Relaxed structures from a DFT study of the C54 TiSi2(001) / about 10 Å of melt-quenched TaN / C54 TiSi2(001) junction

They can include metastable forms and reference structures, such as a clean host or a free molecule. Learned potentials proposed many of the starting structures, and made any amorphous part.

The stack (33 N, 80 Si, 33 Ta and 40 Ti atoms), relaxed in r2SCAN under constraints:
186
Lattice="9.515 0 0 4.7149 8.2647 0 0 0 43" pbc="T T F"
Si 3.535 0.671 6.5
Si 8.292 0.671 6.5
Ti 1.179 2.066 6.5
Ti 5.936 2.066 6.5
Si 3.58 3.461 6.5
Si 8.338 3.461 6.5
Si 5.892 4.804 6.5
Si 10.65 4.804 6.5
Ti 3.536 6.199 6.5
Ti 8.294 6.199 6.5
Si 5.937 7.593 6.5
Si 10.695 7.593 6.5
Ti 0 0 8.63
Ti 4.757 0 8.63
Si 2.401 1.395 8.63
Si 7.159 1.395 8.63
Si 4.714 2.738 8.63
Si 9.471 2.738 8.63
Ti 2.357 4.132 8.63
Ti 7.115 4.132 8.63
Si 4.759 5.527 8.63
Si 9.516 5.527 8.63
Si 7.071 6.87 8.63
Si 11.829 6.87 8.63
Si 4.811 1.394 10.738
Si 2.312 2.749 10.734
Si 11.87 5.535 10.726
Ti 2.379 -0.001 10.782
Ti 7.145 0 10.799
Si 9.549 1.393 10.804
Si 7.095 2.728 10.813
Ti 4.76 4.131 10.755
Ti 9.479 4.141 10.789
Si 7.153 5.529 10.812
Si 4.695 6.882 10.805
Si 9.439 6.868 10.763
Ti 3.53 2.021 12.774
Si 3.518 4.941 12.773
Si 1.131 0.612 12.927
Si 5.891 0.734 12.916
Si 10.731 3.461 12.878
Ti 10.683 6.213 12.858
Si 8.333 7.508 12.9
Ti 8.33 2.067 12.978
Si 5.956 3.5 12.969
Si 8.281 4.783 13.005
Ti 5.917 6.186 12.986
Si 13.08 7.63 12.978
Si 3.656 3.537 14.614
Si 3.524 0.608 14.857
Ti 1.267 2.078 15.037
Si 10.661 4.776 14.983
Si 10.76 7.71 14.989
Ti 3.522 6.116 15.106
Ti 5.8 2.144 15.203
Si 8.397 3.423 15.179
Si 6.044 4.947 15.228
Si 8.246 0.826 15.288
Ti 8.471 6.223 15.261
Si 6.051 7.494 15.277
N 2.071 2.173 16.914
Ta 3.59 3.531 17.049
N 3.544 5.679 17.115
Ta 4.557 0.353 17.18
Ta 11.019 6.402 17.219
Ta 13.926 7.747 17.303
N 5.445 2.388 17.352
Ta 9.667 2.993 17.416
Ta 7.005 3.933 17.387
N 8.958 6.525 17.377
Ta 6.969 6.692 17.747
Ta 7.205 1.284 17.977
N 10.888 4.474 18.098
Ta 2.091 1.136 18.644
N 9.433 1.318 18.563
N 12.353 7.578 18.793
N 5.211 6.763 18.977
N 7.31 5.163 19.129
N 4.144 0.489 19.245
Ta 9.386 5.22 19.212
Ta 3.686 5.501 19.162
Ta 4.686 2.594 19.475
Ta 10.648 7.625 19.892
N 6.557 1.569 20.012
N 2.663 2.524 20.186
Ta 8.892 0.265 20.336
Ta 7.359 3.474 20.366
N 5.112 4.405 20.458
N 11.572 5.688 20.537
N 1.448 0.221 20.709
N 9.353 3.909 20.772
Ta 6.193 6.297 20.753
Ta 3.437 0.534 21.127
Ta 11.309 3.832 21.373
N 8.55 1.604 21.785
N 4.637 2.091 21.838
N 4.416 6.985 21.886
N 10.046 7.693 21.868
N 7.22 4.979 22.122
Ta 6.481 1.189 22.244
Ta 5.389 3.934 22.533
Ta 11.907 6.607 22.505
Ta 8.561 6.464 22.653
Ta 0.776 0.372 22.843
N 3.263 4.276 22.849
Ta 8.781 3.405 22.926
N 10.132 5.179 22.991
N 10.724 2.477 23.061
N 2.85 0.074 23.197
Ta 3.316 2.164 23.462
N 6.953 2.61 23.735
N 5.234 0.885 24.29
N 5.31 4.88 24.543
N 9.285 0.689 24.568
N 12.055 6.684 24.583
Ta 7.239 0.523 25.026
N 8.908 3.737 25.093
Ta 3.202 4.634 25.113
Ta 10.104 5.5 25.062
Ta 5.415 2.79 25.218
Ta 4.756 6.941 25.163
Ta 8.594 7.839 25.187
Ta 10.595 2.531 25.261
Ta 7.249 5.085 25.311
N 6.702 7.104 25.408
N 3.283 2.487 25.469
Ti 8.601 3.043 27.2
Si 8.751 0.027 27.357
Si 6.298 1.502 27.351
Ti 3.753 2.84 27.449
Si 11.083 4.387 27.35
Si 4.019 5.644 27.444
Si 8.747 5.798 27.427
Ti 11.127 7.052 27.391
Si 6.191 4.213 27.459
Ti 6.383 7.066 27.468
Si 1.248 1.47 27.591
Si 4.093 0.131 27.677
Si 8.696 1.531 29.521
Si 8.745 4.303 29.539
Si 1.627 0.161 29.648
Si 6.38 0.17 29.579
Ti 6.361 2.879 29.589
Ti 11.11 2.939 29.599
Si 4.003 4.3 29.59
Si 6.276 5.608 29.61
Si 11.012 5.648 29.577
Ti 13.43 7.027 29.602
Si 3.916 1.526 29.658
Ti 8.668 6.994 29.681
Ti 5.161 0.837 31.742
Ti 9.896 0.842 31.73
Si 7.585 2.239 31.727
Si 5.112 3.565 31.729
Si 9.838 3.565 31.718
Ti 7.525 4.967 31.734
Ti 12.266 4.967 31.727
Si 5.158 6.37 31.733
Si 12.215 7.705 31.728
Si 2.791 2.24 31.759
Si 9.943 6.367 31.755
Si 7.453 7.712 31.774
Ti 2.773 0.837 33.883
Ti 7.53 0.837 33.883
Si 5.174 2.232 33.883
Si 9.932 2.232 33.883
Si 2.729 3.575 33.883
Si 7.487 3.575 33.883
Ti 5.13 4.969 33.883
Ti 9.888 4.969 33.883
Si 7.532 6.364 33.883
Si 12.289 6.364 33.883
Si 5.087 7.707 33.883
Si 9.844 7.707 33.883
Si 3.996 0.166 36.013
Si 8.753 0.166 36.013
Si 1.55 1.509 36.013
Si 6.308 1.509 36.013
Ti 3.952 2.903 36.013
Ti 8.709 2.903 36.013
Si 6.353 4.298 36.013
Si 11.11 4.298 36.013
Si 3.908 5.641 36.013
Si 8.665 5.641 36.013
Ti 6.309 7.036 36.013
Ti 11.067 7.036 36.013

The stack (33 N, 80 Si, 33 Ta and 40 Ti atoms), relaxed in r2SCAN under constraints:
186
Lattice="9.515 0 0 4.7149 8.2647 0 0 0 43" pbc="T T F"
Si 3.535 0.671 6.5
Si 8.292 0.671 6.5
Ti 1.179 2.066 6.5
Ti 5.936 2.066 6.5
Si 3.58 3.461 6.5
Si 8.338 3.461 6.5
Si 5.892 4.804 6.5
Si 10.65 4.804 6.5
Ti 3.536 6.199 6.5
Ti 8.294 6.199 6.5
Si 5.937 7.593 6.5
Si 10.695 7.593 6.5
Ti 0 0 8.63
Ti 4.757 0 8.63
Si 2.401 1.395 8.63
Si 7.159 1.395 8.63
Si 4.714 2.738 8.63
Si 9.471 2.738 8.63
Ti 2.357 4.132 8.63
Ti 7.115 4.132 8.63
Si 4.759 5.527 8.63
Si 9.516 5.527 8.63
Si 7.071 6.87 8.63
Si 11.829 6.87 8.63
Ti 2.381 0.005 10.759
Ti 7.112 0.007 10.804
Si 4.811 1.407 10.791
Si 9.504 1.409 10.778
Si 2.347 2.73 10.756
Si 7.078 2.711 10.817
Ti 4.764 4.121 10.783
Ti 9.487 4.133 10.768
Si 7.162 5.526 10.756
Si 11.913 5.521 10.762
Si 4.67 6.878 10.758
Si 9.429 6.873 10.763
Si 1.169 0.718 12.843
Si 10.719 3.417 12.85
Ti 5.907 6.143 12.843
Ti 10.683 6.253 12.847
Ti 3.56 2.069 12.924
Si 3.525 4.76 12.886
Si 8.248 4.803 12.908
Si 8.318 7.612 12.895
Si 13.07 7.614 12.904
Si 5.913 0.734 13.045
Ti 8.333 2.084 13.009
Si 5.977 3.408 13.032
Si 10.717 4.815 14.789
Si 5.819 7.569 14.775
Si 5.893 4.83 15.013
Ti 3.545 6.148 14.954
Si 3.541 0.747 15.065
Ti 10.669 2.039 15.066
Ti 8.201 6.262 15.075
Si 10.703 7.557 15.057
Si 8.319 0.538 15.213
Si 3.466 3.454 15.171
Si 8.508 3.646 15.203
Ti 5.952 2.124 15.485
N 7.596 6.7 17.137
N 10.609 1.953 17.154
Ta 10.976 4.232 17.194
Ta 9.263 7.878 17.245
Ta 5.969 8.076 17.176
Ta 4.753 4.439 17.289
Ta 12.122 7.143 17.322
Ta 3.154 2.005 17.385
N 6.552 2.932 17.361
Ta 8.548 1.927 17.455
Ta 7.632 4.698 17.535
N 10.27 6.089 17.552
N 12.545 5.362 18.313
N 13.693 8.118 18.383
N 5.925 5.441 18.643
N 3.012 0.439 18.689
N 4.284 2.997 18.742
N 10.789 8.179 18.678
Ta 5.936 1.826 18.997
Ta 7.336 6.861 19.422
N 8.517 5.252 19.539
N 7.973 2.041 19.605
Ta 4.405 6.297 19.609
Ta 10.365 6.397 19.649
Ta 9.461 3.548 19.836
Ta 2.733 3.88 19.814
Ta 9.638 0.683 20.201
N 1.523 2.213 20.2
Ta 3.083 1.014 20.931
N 9.011 7.411 20.863
N 5.25 1.773 20.998
N 13.51 7.269 21.336
Ta 7.249 2.486 21.51
N 8.963 3.67 21.849
Ta 8.535 5.636 21.936
N 6.221 4.243 22.012
N 1.397 0.474 22.137
Ta 4.27 3.291 22.248
Ta 5.701 6.408 22.19
Ta 5.701 0.046 22.329
Ta 10.71 2.706 22.336
Ta 11.993 5.787 22.26
Ta 8.744 0.558 22.855
N 3.838 1.198 22.987
N 10.035 6.268 23.099
N 2.342 3.877 23.471
N 4.512 5.39 23.528
N 7.293 6.242 23.543
N 12.092 7.467 23.53
N 6.838 1.96 23.573
N 9.801 1.941 24.05
Ta 6.395 4.164 24.105
Ta 6.893 8.253 24.077
Ta 4.919 1.459 24.752
Ta 4.166 6.929 24.947
Ta 10.74 6.963 24.99
Ta 3.687 4.163 25.059
Ta 10.315 3.682 25.155
N 8.169 3.916 25.151
Ta 8.074 1.856 25.304
N 8.715 7.988 25.314
Ta 8.179 5.979 25.458
N 5.882 7.793 25.685
N 5.471 3.233 25.805
N 6.401 0.593 25.903
N 2.543 2.542 25.888
Si 2.428 1.436 27.326
Ti 7.214 3.915 27.263
Si 9.903 5.492 27.34
Si 12.127 6.731 27.313
Ti 9.502 8.189 27.337
Si 4.662 5.423 27.353
Si 9.639 2.482 27.473
Si 4.925 2.597 27.467
Ti 4.9 8.16 27.462
Si 7.186 1.175 27.554
Ti 2.453 3.979 27.553
Si 7.034 6.567 27.591
Si 9.539 6.729 29.541
Ti 7.193 8.136 29.549
Si 4.907 1.254 29.632
Si 9.641 1.258 29.64
Si 2.434 2.566 29.61
Si 7.177 2.601 29.602
Ti 4.824 3.993 29.58
Ti 9.619 4.006 29.564
Si 7.274 5.312 29.6
Si 12.015 5.435 29.611
Si 4.773 6.723 29.606
Ti 11.971 8.116 29.609
Si 1.271 0.52 31.729
Si 6.003 0.524 31.721
Ti 3.658 1.927 31.748
Ti 8.414 1.927 31.747
Si 6.063 3.322 31.724
Si 10.824 3.324 31.718
Si 8.382 4.645 31.725
Si 3.6 4.659 31.729
Ti 6.024 6.049 31.722
Ti 10.761 6.068 31.73
Si 8.415 7.453 31.693
Si 13.191 7.456 31.736
Si 3.638 0.53 33.872
Si 8.396 0.53 33.872
Ti 1.282 1.925 33.872
Ti 6.04 1.925 33.872
Si 3.683 3.319 33.872
Si 8.441 3.319 33.872
Si 5.996 4.662 33.872
Si 10.753 4.662 33.872
Ti 3.64 6.057 33.872
Ti 8.397 6.057 33.872
Si 6.041 7.452 33.872
Si 10.798 7.452 33.872
Si 2.505 1.253 36.002
Si 7.262 1.253 36.002
Si 4.817 2.596 36.002
Si 9.575 2.596 36.002
Ti 2.461 3.991 36.002
Ti 7.218 3.991 36.002
Si 4.862 5.386 36.002
Si 9.62 5.386 36.002
Si 7.175 6.729 36.002
Si 11.932 6.729 36.002
Ti 4.818 8.123 36.002
Ti 9.576 8.123 36.002

The stack (33 N, 80 Si, 33 Ta and 40 Ti atoms), relaxed in r2SCAN under constraints:
186
Lattice="9.515 0 0 4.7149 8.2647 0 0 0 43" pbc="T T F"
Si 3.535 0.671 6.5
Si 8.292 0.671 6.5
Ti 1.179 2.066 6.5
Ti 5.936 2.066 6.5
Si 3.58 3.461 6.5
Si 8.338 3.461 6.5
Si 5.892 4.804 6.5
Si 10.65 4.804 6.5
Ti 3.536 6.199 6.5
Ti 8.294 6.199 6.5
Si 5.937 7.593 6.5
Si 10.695 7.593 6.5
Ti 0 0 8.63
Ti 4.757 0 8.63
Si 2.401 1.395 8.63
Si 7.159 1.395 8.63
Si 4.714 2.738 8.63
Si 9.471 2.738 8.63
Ti 2.357 4.132 8.63
Ti 7.115 4.132 8.63
Si 4.759 5.527 8.63
Si 9.516 5.527 8.63
Si 7.071 6.87 8.63
Si 11.829 6.87 8.63
Si 9.552 1.402 10.747
Si 7.164 5.51 10.729
Ti 7.125 0.016 10.803
Si 4.795 1.402 10.807
Si 2.345 2.743 10.794
Si 7.059 2.743 10.781
Ti 4.74 4.137 10.787
Ti 9.505 4.116 10.774
Si 11.881 5.535 10.8
Si 4.646 6.885 10.751
Si 9.474 6.861 10.79
Ti 7.096 8.259 10.76
Si 8.249 4.797 12.844
Ti 5.907 6.175 12.773
Si 8.319 7.572 12.846
Si 1.165 0.676 12.867
Ti 8.33 2.04 12.872
Si 10.741 3.462 12.932
Si 3.507 4.876 12.899
Si 5.927 0.702 13.012
Ti 3.565 2.097 12.96
Si 5.943 3.457 12.956
Ti 10.665 6.196 12.997
Si 13.064 7.61 12.955
Si 5.962 7.474 14.821
Si 8.335 3.406 14.895
Si 3.559 0.604 14.976
Si 5.849 4.961 14.971
Ti 8.307 6.154 15.008
Si 8.541 0.772 15.091
Ti 1.341 2.015 15.11
Si 3.584 3.668 15.093
Si 10.642 7.626 15.122
Si 10.83 4.613 15.162
Ti 13.048 6.331 15.203
Ti 5.915 2.113 15.313
N 2.655 0.916 16.553
N 4.111 3.282 16.738
N 10.497 3.564 16.657
Ta 7.158 4.332 16.985
N 8.663 5.784 17.042
Ta 7.143 0.099 17.19
N 6.749 2.214 17.211
Ta 8.904 7.793 17.238
N 13.062 6.702 17.334
Ta 5.7 7.81 17.324
Ta 8.943 2.282 17.525
Ta 2.463 2.633 17.808
Ta 4.428 5.022 17.929
Ta 9.801 4.828 18.431
N 0.949 1.295 18.502
N 10.481 8.109 18.703
N 6.268 4.291 18.816
N 11.91 4.522 18.804
N 7.557 7.542 18.834
Ta 5.882 2.307 19.123
N 3.887 1.978 19.199
Ta 11.917 6.542 19.371
N 7.869 1.874 19.542
Ta 9.066 0.228 19.718
Ta 6.531 6.057 19.814
N 4.394 5.598 19.929
Ta 2.287 0.939 20.052
N 8.663 5.219 20.168
Ta 9.303 7.35 20.172
Ta 3.422 3.633 20.547
Ta 8.892 3.052 20.835
N 5.332 2.889 21.142
N 12.381 7.504 21.201
N 10.043 1.29 21.27
N 2.907 1.867 21.901
N 6.384 5.879 21.95
Ta 4.352 6.055 21.886
Ta 4.732 1.132 22.116
Ta 8.495 5.545 22.242
N 7.698 2.155 22.351
N 2.862 4.766 22.406
Ta 6.626 8.132 22.546
Ta 6.437 3.657 22.645
Ta 8.689 0.422 22.678
Ta 11.073 3.274 22.694
Ta 10.997 6.788 22.931
N 5.589 0.422 23.78
N 13.069 6.977 23.818
N 10.27 1.325 23.899
N 7.945 4.484 23.958
N 5.155 4.283 24.121
Ta 8.513 2.514 24.356
N 6.752 7.177 24.421
Ta 3.406 5.095 24.667
Ta 8.707 7.799 24.831
Ta 5.379 2.341 25.067
Ta 9.601 5.018 25.073
Ta 1.907 2.42 25.243
Ta 6.649 5.366 25.308
N 10.725 6.637 25.276
Ta 7.046 0.148 25.372
Ta 4.99 7.971 25.36
N 3.629 1.449 25.553
N 9.671 3.166 26.092
N 4.701 5.926 26.109
N 2.639 4.149 26.481
Ti 8.286 2.366 27.415
Si 8.179 5.404 27.41
Ti 10.618 6.619 27.434
Si 1.326 0.885 27.5
Si 5.893 1.066 27.504
Ti 3.556 2.437 27.543
Si 5.904 3.677 27.458
Si 10.576 3.888 27.511
Si 3.809 5.069 27.565
Si 8.271 7.942 27.594
Si 13.02 7.988 27.595
Ti 5.873 6.56 27.718
Ti 10.715 2.423 29.629
Si 8.371 3.838 29.571
Ti 13.062 6.519 29.649
Si 3.542 1.004 29.709
Si 8.312 1.033 29.661
Ti 5.966 2.405 29.692
Si 3.59 3.803 29.71
Si 5.891 5.078 29.708
Si 10.656 5.19 29.661
Ti 8.29 6.529 29.706
Si 10.705 7.941 29.663
Si 5.958 7.971 29.758
Ti 4.779 0.348 31.823
Ti 9.517 0.355 31.832
Si 7.19 1.749 31.815
Si 2.41 1.752 31.812
Si 4.72 3.081 31.823
Si 9.463 3.076 31.775
Ti 7.15 4.469 31.817
Ti 11.876 4.48 31.817
Si 4.784 5.878 31.813
Si 9.553 5.884 31.818
Si 7.081 7.209 31.837
Si 11.838 7.207 31.799
Ti 2.391 0.346 33.961
Ti 7.148 0.346 33.961
Si 4.792 1.741 33.961
Si 9.55 1.741 33.961
Si 2.347 3.084 33.961
Si 7.105 3.084 33.961
Ti 4.748 4.479 33.961
Ti 9.506 4.479 33.961
Si 7.15 5.873 33.961
Si 11.907 5.873 33.961
Si 4.705 7.216 33.961
Si 9.462 7.216 33.961
Si 1.168 1.018 36.091
Si 5.926 1.018 36.091
Ti 3.57 2.412 36.091
Ti 8.327 2.412 36.091
Si 5.971 3.807 36.091
Si 10.728 3.807 36.091
Si 3.526 5.15 36.091
Si 8.283 5.15 36.091
Ti 5.927 6.545 36.091
Ti 10.685 6.545 36.091
Si 8.328 7.939 36.091
Si 13.086 7.939 36.091

One of the parted halves (33 N, 48 Si, 33 Ta and 24 Ti atoms), relaxed in r2SCAN with the first 24 atoms held:
138
Lattice="9.515 0 0 4.7149 8.2647 0 0 0 43" pbc="T T F"
Si 3.535 0.671 6.5
Si 8.292 0.671 6.5
Ti 1.179 2.066 6.5
Ti 5.936 2.066 6.5
Si 3.58 3.461 6.5
Si 8.338 3.461 6.5
Si 5.892 4.804 6.5
Si 10.65 4.804 6.5
Ti 3.536 6.199 6.5
Ti 8.294 6.199 6.5
Si 5.937 7.593 6.5
Si 10.695 7.593 6.5
Ti 0 0 8.63
Ti 4.757 0 8.63
Si 2.401 1.395 8.63
Si 7.159 1.395 8.63
Si 4.714 2.738 8.63
Si 9.471 2.738 8.63
Ti 2.357 4.132 8.63
Ti 7.115 4.132 8.63
Si 4.759 5.527 8.63
Si 9.516 5.527 8.63
Si 7.071 6.87 8.63
Si 11.829 6.87 8.63
Si 4.808 1.394 10.738
Si 2.311 2.749 10.734
Si 11.871 5.535 10.729
Ti 2.378 -0.001 10.781
Ti 7.144 0.001 10.8
Si 9.547 1.393 10.803
Si 7.093 2.729 10.814
Ti 4.759 4.131 10.757
Ti 9.479 4.141 10.789
Si 7.152 5.529 10.812
Si 4.693 6.882 10.805
Si 9.44 6.867 10.764
Ti 3.53 2.026 12.777
Si 3.519 4.936 12.779
Si 1.129 0.613 12.927
Si 5.891 0.741 12.918
Si 10.733 3.462 12.876
Ti 10.684 6.213 12.861
Si 8.334 7.509 12.897
Ti 8.33 2.068 12.976
Si 5.953 3.5 12.97
Si 8.28 4.784 13.003
Ti 5.917 6.189 12.986
Si 13.079 7.632 12.979
Si 3.641 3.536 14.63
Si 3.517 0.606 14.851
Ti 1.266 2.072 15.034
Si 10.663 4.767 14.989
Si 10.752 7.723 14.987
Ti 3.526 6.122 15.107
Ti 5.789 2.151 15.207
Si 8.405 3.425 15.17
Si 6.05 4.95 15.222
Si 8.241 0.839 15.298
Ti 8.471 6.224 15.257
Si 6.054 7.494 15.286
N 2.085 2.111 16.919
Ta 3.54 3.539 17.07
N 3.54 5.702 17.109
Ta 4.53 0.359 17.188
Ta 11.018 6.418 17.202
Ta 13.921 7.754 17.31
N 5.403 2.415 17.369
Ta 9.674 2.969 17.409
Ta 7.018 3.916 17.364
N 8.955 6.523 17.374
Ta 6.966 6.664 17.752
Ta 7.167 1.271 17.964
N 10.923 4.459 18.068
N 9.428 1.315 18.577
Ta 2.069 1.115 18.672
N 12.36 7.599 18.815
N 5.219 6.757 18.971
N 7.31 5.104 19.117
Ta 9.388 5.205 19.164
Ta 3.667 5.523 19.157
N 4.116 0.468 19.256
Ta 4.629 2.592 19.522
Ta 10.64 7.612 19.9
N 6.478 1.557 19.978
N 2.629 2.483 20.207
Ta 8.894 0.273 20.368
Ta 7.418 3.398 20.368
N 5.065 4.41 20.427
N 11.565 5.696 20.528
N 9.382 3.89 20.721
N 1.434 0.192 20.751
Ta 6.18 6.259 20.757
Ta 3.43 0.465 21.15
Ta 11.291 3.83 21.354
N 8.452 1.671 21.718
N 4.595 2.104 21.816
N 4.389 6.972 21.901
N 9.986 7.657 21.858
N 7.214 4.886 22.012
Ta 6.419 1.167 22.199
Ta 5.395 3.925 22.52
Ta 11.862 6.539 22.524
Ta 8.443 6.414 22.732
N 3.264 4.31 22.815
Ta 0.785 0.25 22.9
N 10.157 5.177 22.949
Ta 8.813 3.447 22.994
N 10.686 2.393 23.065
N 2.839 0.022 23.292
Ta 3.266 2.139 23.441
N 6.954 2.633 23.693
N 5.26 0.912 24.141
N 5.43 4.897 24.607
N 9.354 0.59 24.701
N 12.203 6.597 24.734
Ta 7.275 0.453 24.769
Ta 3.344 4.496 25.008
Ta 10.247 5.492 25.012
N 8.914 3.757 25.089
Ta 5.506 2.718 25.221
Ta 7.368 5.254 25.201
Ta 10.574 2.507 25.322
Ta 8.771 7.981 25.303
N 3.3 2.23 25.469
Ta 4.837 6.905 25.489
N 6.852 7.186 25.765
Ti 11.593 6.96 26.937
Ti 8.428 3.569 27.1
Si 6.546 1.267 27.208
Si 11.201 4.339 27.308
Ti 3.562 2.404 27.357
Si 9.115 6.037 27.422
Si 3.983 5.118 27.584
Ti 6.794 7.937 27.561
Si 5.95 3.561 27.741
Si 10.427 2.042 27.912
Si 4.337 7.483 27.95
Si 4.619 0.003 28.014

One of the parted halves (33 N, 48 Si, 33 Ta and 24 Ti atoms), relaxed in r2SCAN with the first 24 atoms held:
138
Lattice="9.515 0 0 4.7149 8.2647 0 0 0 43" pbc="T T F"
Si 3.535 0.671 6.5
Si 8.292 0.671 6.5
Ti 1.179 2.066 6.5
Ti 5.936 2.066 6.5
Si 3.58 3.461 6.5
Si 8.338 3.461 6.5
Si 5.892 4.804 6.5
Si 10.65 4.804 6.5
Ti 3.536 6.199 6.5
Ti 8.294 6.199 6.5
Si 5.937 7.593 6.5
Si 10.695 7.593 6.5
Ti 0 0 8.63
Ti 4.757 0 8.63
Si 2.401 1.395 8.63
Si 7.159 1.395 8.63
Si 4.714 2.738 8.63
Si 9.471 2.738 8.63
Ti 2.357 4.132 8.63
Ti 7.115 4.132 8.63
Si 4.759 5.527 8.63
Si 9.516 5.527 8.63
Si 7.071 6.87 8.63
Si 11.829 6.87 8.63
Ti 2.381 0.006 10.759
Ti 7.112 0.009 10.803
Si 4.81 1.408 10.791
Si 9.503 1.408 10.776
Si 2.35 2.73 10.754
Si 7.075 2.713 10.815
Ti 4.764 4.122 10.786
Ti 9.485 4.133 10.767
Si 7.161 5.526 10.758
Si 11.912 5.521 10.763
Si 4.671 6.878 10.761
Si 9.427 6.873 10.763
Si 1.168 0.716 12.844
Si 10.718 3.407 12.841
Ti 10.681 6.257 12.849
Ti 3.559 2.07 12.924
Si 3.522 4.761 12.889
Si 8.249 4.803 12.909
Ti 5.906 6.141 12.85
Si 8.317 7.614 12.897
Si 13.066 7.616 12.905
Si 5.913 0.742 13.039
Ti 8.332 2.083 13
Si 5.978 3.412 13.042
Si 10.714 4.802 14.773
Si 5.819 7.573 14.779
Si 5.888 4.839 15.034
Ti 3.543 6.15 14.956
Si 3.538 0.761 15.069
Ti 10.664 2.039 15.068
Ti 8.212 6.261 15.077
Si 10.708 7.575 15.05
Si 8.321 0.556 15.212
Si 3.461 3.452 15.177
Si 8.492 3.618 15.191
Ti 5.954 2.133 15.504
N 7.582 6.702 17.131
N 10.591 1.965 17.156
Ta 10.97 4.246 17.177
Ta 9.241 7.895 17.236
Ta 5.966 8.084 17.185
Ta 4.708 4.452 17.303
Ta 12.13 7.164 17.308
Ta 3.132 2.013 17.397
N 6.515 2.913 17.387
Ta 8.544 1.915 17.497
Ta 7.598 4.679 17.486
N 10.271 6.109 17.488
N 12.501 5.389 18.351
N 13.703 8.135 18.417
N 5.911 5.438 18.648
N 10.786 8.195 18.643
N 2.977 0.443 18.712
N 4.246 3.013 18.772
Ta 5.892 1.828 19.026
Ta 7.339 6.846 19.414
N 8.546 5.26 19.466
N 7.936 2.035 19.621
Ta 4.397 6.319 19.599
Ta 10.408 6.383 19.577
Ta 9.42 3.545 19.802
Ta 2.704 3.887 19.838
N 1.498 2.244 20.246
Ta 9.632 0.693 20.268
N 9.089 7.402 20.803
Ta 3.013 0.891 21.022
N 5.189 1.755 21.018
N 13.595 7.225 21.384
Ta 7.215 2.464 21.51
N 8.894 3.71 21.809
Ta 8.602 5.684 21.93
N 6.137 4.157 22.007
Ta 5.793 6.303 22.142
N 1.317 0.7 22.246
Ta 12.063 5.77 22.211
Ta 5.737 0.014 22.31
Ta 4.241 3.213 22.346
Ta 10.65 2.829 22.407
Ta 8.755 0.613 22.904
N 3.852 1.074 23.03
N 10.111 6.239 23.065
N 12.133 7.454 23.523
N 6.808 1.93 23.595
N 2.322 3.872 23.614
N 4.558 5.252 23.584
N 7.417 5.948 23.649
Ta 7.087 8.013 23.872
N 9.605 2.202 24.07
Ta 6.38 4.099 24.126
Ta 4.947 1.38 24.769
Ta 4.286 6.871 24.765
Ta 10.739 6.891 24.955
Ta 3.597 4.131 25.207
Ta 7.981 1.834 25.338
Ta 10.127 3.717 25.368
N 8.806 7.811 25.357
N 8.002 3.933 25.494
N 6.091 7.464 25.55
N 5.413 3.188 25.842
Ta 7.833 6.016 25.837
N 6.46 0.503 25.998
N 2.193 2.809 26.206
Si 12.575 6.214 26.867
Ti 4.788 0.01 27.216
Ti 7.037 3.565 27.311
Si 10.134 5.755 27.331
Ti 5.365 7.652 27.313
Si 2.419 1.49 27.401
Si 4.655 2.695 27.469
Si 7.428 0.489 27.643
Si 9.342 1.948 27.652
Ti 2.334 3.97 27.897
Si 4.682 5.013 28.277
Si 6.884 5.836 28.309

One of the parted halves (32 Si and 16 Ti atoms), relaxed in r2SCAN with the first 24 atoms held:
48
Lattice="9.515 0 0 4.7149 8.2647 0 0 0 43" pbc="T T F"
Si 3.638 0.53 33.872
Si 8.396 0.53 33.872
Ti 1.282 1.925 33.872
Ti 6.04 1.925 33.872
Si 3.683 3.319 33.872
Si 8.441 3.319 33.872
Si 5.996 4.662 33.872
Si 10.753 4.662 33.872
Ti 3.64 6.057 33.872
Ti 8.397 6.057 33.872
Si 6.041 7.452 33.872
Si 10.798 7.452 33.872
Si 2.505 1.253 36.002
Si 7.262 1.253 36.002
Si 4.817 2.596 36.002
Si 9.575 2.596 36.002
Ti 2.461 3.991 36.002
Ti 7.218 3.991 36.002
Si 4.862 5.386 36.002
Si 9.62 5.386 36.002
Si 7.175 6.729 36.002
Si 11.932 6.729 36.002
Ti 4.818 8.123 36.002
Ti 9.576 8.123 36.002
Si 7.117 5.452 29.529
Si 11.871 5.451 29.528
Si 4.923 6.664 29.529
Si 9.676 6.661 29.529
Si 5.075 1.121 29.604
Si 9.831 1.117 29.604
Si 2.246 2.729 29.604
Si 7.005 2.732 29.603
Ti 4.74 3.97 29.612
Ti 9.496 3.966 29.612
Ti 7.297 8.147 29.612
Ti 12.054 8.147 29.612
Ti 3.661 1.925 31.645
Ti 8.418 1.925 31.644
Si 1.305 0.52 31.737
Si 6.061 0.52 31.736
Si 6.018 3.33 31.736
Si 10.775 3.33 31.737
Si 3.569 4.693 31.706
Si 8.328 4.694 31.706
Si 8.467 7.421 31.706
Si 13.224 7.421 31.706
Ti 6.018 6.057 31.752
Ti 10.775 6.057 31.752

One of the parted halves (32 Si and 16 Ti atoms), relaxed in r2SCAN with the first 24 atoms held:
48
Lattice="9.515 0 0 4.7149 8.2647 0 0 0 43" pbc="T T F"
Si 3.535 0.671 6.5
Si 8.292 0.671 6.5
Ti 1.179 2.066 6.5
Ti 5.936 2.066 6.5
Si 3.58 3.461 6.5
Si 8.338 3.461 6.5
Si 5.892 4.804 6.5
Si 10.65 4.804 6.5
Ti 3.536 6.199 6.5
Ti 8.294 6.199 6.5
Si 5.937 7.593 6.5
Si 10.695 7.593 6.5
Ti 0 0 8.63
Ti 4.757 0 8.63
Si 2.401 1.395 8.63
Si 7.159 1.395 8.63
Si 4.714 2.738 8.63
Si 9.471 2.738 8.63
Ti 2.357 4.132 8.63
Ti 7.115 4.132 8.63
Si 4.759 5.527 8.63
Si 9.516 5.527 8.63
Si 7.071 6.87 8.63
Si 11.829 6.87 8.63
Ti 2.378 0.001 10.847
Ti 7.136 -0.001 10.751
Si 4.833 1.375 10.793
Si 9.508 1.416 10.772
Si 2.358 2.717 10.773
Si 7.043 2.757 10.794
Ti 4.737 4.132 10.752
Ti 9.494 4.133 10.846
Si 7.112 5.548 10.773
Si 11.948 5.507 10.795
Si 9.475 6.849 10.772
Si 4.641 6.89 10.794
Si 0.967 0.79 12.909
Ti 3.599 1.967 12.896
Ti 8.271 2.164 12.9
Si 10.901 3.341 12.909
Si 8.084 4.923 12.909
Ti 10.717 6.102 12.898
Ti 5.872 6.296 12.898
Si 8.504 7.473 12.91
Si 6.03 0.558 12.986
Si 5.841 3.575 12.989
Si 3.633 4.687 12.989
Si 12.957 7.709 12.987
